Relaxed structures: Pm-3n W(100) on R-3c InF3(10-14)

3 cells of W(100) on 2 of InF3(10-14), with [010] along [1-210]; the film is strained by +1.5% and +0.9% in the plane and −0.5% along its normal. The learned potential PET-MAD placed the film on the substrate, for up to three pairs of terminations. DFT then relaxed up to 6 Å on each side of the interface, with the rest of the substrate held and the rest of the film rigid, and the same atoms of each slab alone.

The interface (F84In28W60), relaxed in r2SCAN+rVV10:
172
Lattice="5.0827 0 0 0 15.343 0 0 0 46.08" pbc="T T F"
F 1.116 3.408 6.968
F 3.954 7.295 7.006
F 1.116 11.08 6.968
F 3.954 14.966 7.006
In 0.065 2.79 8.473
In 5.019 6.635 8.483
In 0.065 10.462 8.473
In 5.019 14.307 8.483
F 0.828 0.858 8.602
F 4.273 4.696 8.577
F 0.828 8.529 8.602
F 4.273 12.367 8.577
F 3.441 2.084 9.391
F 1.65 5.92 9.39
F 3.441 9.755 9.391
F 1.65 13.592 9.39
F 0.933 3.143 10.327
F 4.158 6.971 10.342
F 0.933 10.815 10.327
F 4.158 14.642 10.342
F 1.75 0.426 11.319
In 2.567 2.33 11.296
F 3.331 4.262 11.313
In 2.513 6.166 11.298
F 1.75 8.097 11.319
In 2.567 10.002 11.296
F 3.331 11.933 11.313
In 2.513 13.838 11.298
F 4.245 1.588 12.24
F 0.838 5.421 12.24
F 4.245 9.259 12.24
F 0.838 13.093 12.24
F 1.673 2.641 13.153
F 3.409 6.476 13.153
F 1.673 10.312 13.153
F 3.409 14.148 13.153
In 0 1.873 14.122
F 4.277 3.791 14.122
In 0 5.709 14.122
F 0.805 7.627 14.122
In 0 9.544 14.122
F 4.277 11.462 14.122
In 0 13.38 14.122
F 0.805 15.298 14.122
F 3.409 1.105 15.09
F 1.673 4.941 15.09
F 3.409 8.777 15.09
F 1.673 12.612 15.09
F 0.868 2.172 15.988
F 4.215 6.008 15.988
F 0.868 9.844 15.988
F 4.215 13.68 15.988
In 2.541 1.405 16.956
F 3.347 3.323 16.956
In 2.541 5.24 16.956
F 1.736 7.158 16.956
In 2.541 9.076 16.956
F 3.347 10.994 16.956
In 2.541 12.912 16.956
F 1.736 14.83 16.956
F 4.215 0.637 17.924
F 0.868 4.473 17.924
F 4.215 8.308 17.924
F 0.868 12.144 17.924
F 1.673 1.704 18.823
F 3.409 5.54 18.823
F 1.673 9.376 18.823
F 3.409 13.211 18.823
In 0 0.936 19.791
F 4.277 2.854 19.791
In 0 4.772 19.791
F 0.805 6.69 19.791
In 0 8.608 19.791
F 4.277 10.526 19.791
In 0 12.444 19.791
F 0.805 14.362 19.791
F 3.409 0.169 20.759
F 1.673 4.004 20.759
F 3.409 7.84 20.759
F 1.673 11.676 20.759
F 0.927 1.19 21.638
F 4.221 5.089 21.643
F 0.833 8.903 21.665
F 4.209 12.715 21.659
F 3.334 2.462 22.45
F 1.699 6.24 22.535
F 3.235 10.084 22.537
In 2.664 0.505 22.644
In 2.526 4.348 22.593
In 2.522 8.144 22.625
In 2.498 12.012 22.632
F 1.802 13.956 22.696
F 4.332 15.136 23.703
F 4.06 7.278 23.751
F 0.953 3.812 23.858
F 0.937 11.385 23.866
F 1.684 1.014 24.376
F 3.46 4.832 24.378
F 1.487 8.287 24.413
F 3.457 12.422 24.433
F 4.032 2.073 24.943
F 4.093 9.594 24.977
In 0.101 0.405 25.549
In 4.842 3.86 25.549
In 4.892 7.75 25.592
In 4.844 11.484 25.597
F 0.742 13.559 25.973
F 3.16 14.668 26.03
F 2.324 3.608 26.577
F 2.282 5.997 26.606
F 2.29 11.013 26.607
F 2.432 8.598 26.768
W 3.301 15.052 27.925
W 3.453 4.825 27.983
W 3.491 9.956 28.031
W 0.885 3.43 28.11
W 0.818 6.07 28.081
W 0.832 13.745 28.101
W 0.878 8.61 28.179
W 0.847 11.187 28.17
W 0.79 0.929 28.297
W 3.403 2.212 29.139
W 3.418 12.59 29.139
W 3.482 7.382 29.184
W 2.157 4.818 30.494
W 4.685 4.821 30.508
W 0.888 7.382 30.515
W 2.19 9.957 30.528
W 4.706 9.962 30.544
W 0.865 12.523 30.539
W 0.859 2.283 30.58
W 2.141 15.05 30.551
W 4.661 15.062 30.558
W 3.404 2.273 31.705
W 3.42 7.379 31.698
W 3.41 12.499 31.697
W 0.873 0.994 33.018
W 0.876 3.551 33.017
W 3.416 4.829 33.017
W 0.873 6.108 33.018
W 0.876 8.665 33.017
W 3.416 9.944 33.017
W 0.873 11.223 33.018
W 0.876 13.779 33.017
W 3.416 15.058 33.017
W 3.417 2.27 34.248
W 3.417 7.385 34.248
W 3.417 12.499 34.248
W 0.875 2.274 35.506
W 2.159 4.828 35.526
W 4.678 4.829 35.526
W 0.875 7.388 35.506
W 2.159 9.942 35.526
W 4.678 9.943 35.526
W 0.875 12.502 35.506
W 2.159 15.057 35.526
W 4.678 15.057 35.526
W 3.415 2.27 36.771
W 3.415 7.384 36.771
W 3.415 12.498 36.771
W 0.874 0.982 37.93
W 0.881 3.558 37.931
W 0.874 6.097 37.93
W 0.881 8.673 37.931
W 0.874 11.211 37.93
W 0.881 13.787 37.931
W 3.418 4.83 38.171
W 3.418 9.944 38.171
W 3.418 15.058 38.171
W 3.41 2.272 39.133
W 3.41 7.386 39.133
W 3.41 12.501 39.133

The strained slab of Pm-3n W(100) alone (W60), relaxed in r2SCAN+rVV10:
60
Lattice="5.0827 0 0 0 15.343 0 0 0 24" pbc="T T F"
W 3.375 4.83 6.457
W 3.375 9.945 6.457
W 3.375 15.059 6.457
W 0.833 0.98 6.579
W 0.833 3.567 6.58
W 0.833 6.094 6.579
W 0.833 8.681 6.58
W 0.833 11.209 6.579
W 0.833 13.796 6.58
W 3.374 2.273 7.425
W 3.374 7.387 7.425
W 3.374 12.502 7.425
W 0.833 2.273 8.915
W 2.12 4.83 8.909
W 4.629 4.83 8.909
W 0.833 7.387 8.915
W 2.12 9.944 8.909
W 4.629 9.944 8.909
W 0.833 12.501 8.915
W 2.12 15.059 8.909
W 4.629 15.059 8.909
W 3.375 2.273 10.067
W 3.375 7.388 10.067
W 3.375 12.502 10.067
W 0.832 0.995 11.378
W 0.834 3.552 11.377
W 3.374 4.83 11.377
W 0.832 6.109 11.378
W 0.834 8.666 11.377
W 3.374 9.945 11.377
W 0.832 11.224 11.378
W 0.834 13.78 11.377
W 3.374 15.059 11.377
W 3.375 2.271 12.608
W 3.375 7.386 12.608
W 3.375 12.5 12.608
W 0.833 2.275 13.866
W 2.118 4.829 13.886
W 4.636 4.83 13.887
W 0.833 7.389 13.866
W 2.118 9.943 13.886
W 4.636 9.944 13.887
W 0.833 12.503 13.866
W 2.118 15.058 13.886
W 4.636 15.058 13.887
W 3.374 2.271 15.132
W 3.374 7.385 15.132
W 3.374 12.499 15.132
W 0.833 0.984 16.29
W 0.84 3.56 16.291
W 0.833 6.098 16.29
W 0.84 8.674 16.291
W 0.833 11.212 16.29
W 0.84 13.788 16.291
W 3.377 4.831 16.531
W 3.377 9.945 16.531
W 3.377 15.059 16.531
W 3.369 2.273 17.493
W 3.369 7.387 17.493
W 3.369 12.502 17.493

The interface (F84In28W60), relaxed in r2SCAN+rVV10:
172
Lattice="5.0827 0 0 0 15.343 0 0 0 44.8" pbc="T T F"
F 1.116 3.408 6.804
F 3.954 7.295 6.841
F 1.116 11.08 6.804
F 3.954 14.966 6.841
In 0.065 2.79 8.308
In 5.019 6.635 8.319
In 0.065 10.462 8.308
In 5.019 14.307 8.319
F 0.828 0.858 8.438
F 4.273 4.696 8.413
F 0.828 8.529 8.438
F 4.273 12.367 8.413
F 3.441 2.084 9.226
F 1.65 5.92 9.225
F 3.441 9.755 9.226
F 1.65 13.592 9.225
F 0.933 3.143 10.163
F 4.158 6.971 10.178
F 0.933 10.815 10.163
F 4.158 14.642 10.178
In 2.567 2.33 11.131
F 3.331 4.262 11.149
In 2.513 6.166 11.133
In 2.567 10.002 11.131
F 3.331 11.933 11.149
In 2.513 13.838 11.133
F 1.75 0.426 11.155
F 1.75 8.097 11.155
F 4.245 1.588 12.076
F 0.838 5.421 12.076
F 4.245 9.259 12.076
F 0.838 13.093 12.076
F 1.673 2.641 12.989
F 3.409 6.476 12.989
F 1.673 10.312 12.989
F 3.409 14.148 12.989
In 0 1.873 13.957
F 4.277 3.791 13.957
In 0 5.709 13.957
F 0.805 7.627 13.957
In 0 9.544 13.957
F 4.277 11.462 13.957
In 0 13.38 13.957
F 0.805 15.298 13.957
F 3.409 1.105 14.925
F 1.673 4.941 14.925
F 3.409 8.777 14.925
F 1.673 12.612 14.925
F 0.868 2.172 15.824
F 4.215 6.008 15.824
F 0.868 9.844 15.824
F 4.215 13.68 15.824
In 2.541 1.405 16.792
F 3.347 3.323 16.792
In 2.541 5.24 16.792
F 1.736 7.158 16.792
In 2.541 9.076 16.792
F 3.347 10.994 16.792
In 2.541 12.912 16.792
F 1.736 14.83 16.792
F 4.215 0.637 17.76
F 0.868 4.473 17.76
F 4.215 8.308 17.76
F 0.868 12.144 17.76
F 1.673 1.704 18.658
F 3.409 5.54 18.658
F 1.673 9.376 18.658
F 3.409 13.211 18.658
In 0 0.936 19.626
F 4.277 2.854 19.626
In 0 4.772 19.626
F 0.805 6.69 19.626
In 0 8.608 19.626
F 4.277 10.526 19.626
In 0 12.444 19.626
F 0.805 14.362 19.626
F 3.409 0.169 20.595
F 1.673 4.004 20.595
F 3.409 7.84 20.595
F 1.673 11.676 20.595
F 0.952 1.236 21.418
F 4.138 5.179 21.427
F 0.893 8.877 21.505
F 4.171 12.624 21.486
F 3.334 2.469 22.317
In 2.519 4.347 22.446
In 2.627 0.511 22.463
In 2.589 8.15 22.481
In 2.44 12.007 22.494
F 1.768 13.945 22.458
F 1.729 6.287 22.551
F 3.254 10.085 22.637
F 4.343 14.946 23.242
F 0.752 3.663 23.266
F 4.255 7.475 23.591
F 0.775 11.274 23.568
F 1.398 1.032 24.023
F 3.679 4.896 24.126
F 3.461 12.396 24.276
F 1.629 8.444 24.392
F 4.099 1.791 24.646
F 1.122 13.375 25.124
In 5.073 0.038 25.187
In 4.943 3.58 25.171
F 1.449 5.415 25.176
F 2.915 14.938 25.222
F 2.141 3.033 25.336
In 0.197 7.185 25.383
In 4.962 11.624 25.465
F 4.284 9.413 25.585
F 2.002 10.702 25.751
F 3.051 7.26 26.058
W 2.435 9.085 26.798
W 2.224 4.234 26.88
W 2.243 14.173 26.889
W 4.758 4.114 27.975
W 4.851 9.263 27.973
W 4.822 14.377 27.989
W 3.477 6.625 28.143
W 0.957 1.558 28.177
W 3.496 1.583 28.208
W 0.918 6.705 28.202
W 1.148 11.851 28.213
W 3.677 11.875 28.209
W 2.294 9.249 29.267
W 2.23 4.145 29.354
W 2.275 14.359 29.36
W 4.809 7.978 30.549
W 4.81 0.287 30.572
W 2.256 1.586 30.605
W 4.79 2.869 30.578
W 4.799 5.408 30.585
W 2.274 6.7 30.603
W 4.82 10.507 30.566
W 2.269 11.807 30.628
W 4.802 13.086 30.58
W 2.261 9.254 31.843
W 2.259 4.137 31.867
W 2.267 14.374 31.868
W 0.991 1.583 33.085
W 3.531 1.583 33.085
W 4.802 4.14 33.085
W 0.991 6.697 33.085
W 3.531 6.697 33.085
W 4.802 9.254 33.085
W 0.991 11.812 33.085
W 3.531 11.811 33.085
W 4.802 14.369 33.085
W 2.262 4.139 34.387
W 2.262 9.254 34.387
W 2.262 14.368 34.387
W 4.805 0.292 35.54
W 2.263 1.583 35.541
W 4.802 2.87 35.539
W 4.805 5.407 35.54
W 2.263 6.697 35.541
W 4.802 7.985 35.539
W 4.805 10.521 35.54
W 2.263 11.812 35.541
W 4.802 13.099 35.539
W 2.262 4.139 37.02
W 2.262 9.253 37.02
W 2.262 14.368 37.02
W 3.539 1.578 37.85
W 3.539 6.692 37.85
W 3.539 11.806 37.85
W 1.002 1.585 37.852
W 1.002 6.7 37.852
W 1.002 11.814 37.852
W 4.802 4.14 37.955
W 4.802 9.255 37.955
W 4.802 14.369 37.955

The strained slab of Pm-3n W(100) alone (W60), relaxed in r2SCAN+rVV10:
60
Lattice="5.0827 0 0 0 15.343 0 0 0 24" pbc="T T F"
W 2.167 4.193 6.512
W 2.167 9.307 6.512
W 2.167 14.422 6.512
W 4.708 4.193 7.525
W 4.708 9.307 7.525
W 4.708 14.422 7.525
W 0.904 1.636 7.667
W 3.433 1.636 7.668
W 0.904 6.75 7.667
W 3.433 6.75 7.668
W 0.904 11.864 7.667
W 3.433 11.864 7.668
W 2.167 4.193 8.879
W 2.167 9.307 8.879
W 2.167 14.421 8.879
W 4.709 0.354 10.09
W 2.167 1.635 10.138
W 4.708 2.917 10.09
W 4.709 5.468 10.09
W 2.167 6.75 10.138
W 4.708 8.032 10.09
W 4.709 10.582 10.09
W 2.167 11.864 10.138
W 4.708 13.146 10.09
W 2.167 4.193 11.417
W 2.167 9.307 11.417
W 2.167 14.421 11.417
W 0.896 1.636 12.614
W 3.437 1.635 12.615
W 4.708 4.193 12.615
W 3.437 6.75 12.615
W 0.896 6.75 12.614
W 4.708 9.307 12.615
W 0.896 11.864 12.614
W 3.437 11.864 12.615
W 4.708 14.421 12.615
W 2.168 4.192 13.917
W 2.168 9.307 13.917
W 2.168 14.421 13.917
W 4.71 0.345 15.07
W 2.169 1.636 15.071
W 4.708 2.923 15.069
W 4.71 5.459 15.07
W 2.169 6.75 15.071
W 4.708 8.038 15.069
W 4.71 10.574 15.07
W 2.169 11.864 15.071
W 4.708 13.152 15.069
W 2.167 4.192 16.55
W 2.167 9.306 16.55
W 2.167 14.42 16.55
W 0.908 1.638 17.381
W 3.445 1.63 17.379
W 3.445 6.745 17.379
W 0.908 6.752 17.381
W 0.908 11.867 17.381
W 3.445 11.859 17.379
W 4.708 4.193 17.484
W 4.708 9.307 17.484
W 4.708 14.422 17.484
